Relaxed point defects in Ag2CdSiSe4 (I-42m)

Each is one defect in a periodic cell, named by the atoms that it adds and removes. Nearby atoms may have rearranged, and its site needn't be the most stable one. Unless it was free, the lattice is the bulk crystal's, which may come from another functional.

One Se vacancy (Ag16Cd8Se31Si8), relaxed in r2SCAN+rVV10:
63
Lattice="-11.6015 0 0 0 -11.6015 0 17.4022 17.4022 12.0237" pbc="T T T"
Si -8.763 -8.763 0.083
Cd 0.027 -5.904 0.078
Cd -5.904 0.027 0.078
Cd 0.011 0.011 0.102
Se -4.22 -7.45 1.366
Se -7.45 -4.22 1.366
Se -1.63 -4.215 1.383
Se -4.215 -1.63 1.383
Se 1.79 -1.489 1.444
Se -1.489 1.79 1.444
Se 1.425 -7.675 1.528
Se -7.675 1.425 1.528
Ag 2.732 -5.875 2.833
Ag 0.07 -2.848 2.827
Ag -2.848 0.07 2.827
Ag -5.875 2.732 2.833
Ag -2.914 -5.885 3.01
Ag -5.885 -2.914 3.01
Ag 2.294 0.42 4.256
Ag 0.42 2.294 4.256
Se 4.609 4.609 4.437
Se -1.213 -1.213 4.472
Se 4.412 -1.125 4.503
Se -1.125 4.412 4.503
Se -4.452 -4.452 4.597
Se 1.302 -4.485 4.551
Se -4.485 1.302 4.551
Si 0.129 0.129 5.77
Cd 3.023 3.023 5.824
Si 5.798 0.06 5.937
Si 0.06 5.798 5.937
Cd 2.946 -2.893 5.951
Cd -2.796 -2.796 5.95
Cd -2.893 2.946 5.951
Si 5.834 5.834 5.952
Se 4.465 1.339 7.309
Se 10.35 1.266 7.263
Se 1.339 4.465 7.309
Se 10.355 7.071 7.328
Se 1.266 10.35 7.263
Se 7.071 10.355 7.328
Se 7.094 4.528 7.36
Se 4.528 7.094 7.36
Ag 11.581 2.856 8.946
Ag 2.856 11.581 8.946
Ag 5.798 2.883 9.014
Ag 2.883 5.798 9.014
Ag 8.735 5.816 9.006
Ag 5.816 8.735 9.006
Ag 11.602 8.758 8.993
Ag 8.758 11.602 8.993
Se 10.001 4.152 10.605
Se 7.397 7.397 10.62
Se 4.152 10.001 10.605
Se 13.222 13.222 10.606
Se 4.212 4.212 10.665
Se 13.171 7.394 10.657
Se 9.941 9.941 10.704
Se 7.394 13.171 10.657
Si 14.519 8.675 12.022
Cd 11.603 11.603 12.002
Si 8.675 14.519 12.022
Si 14.502 14.502 12.015
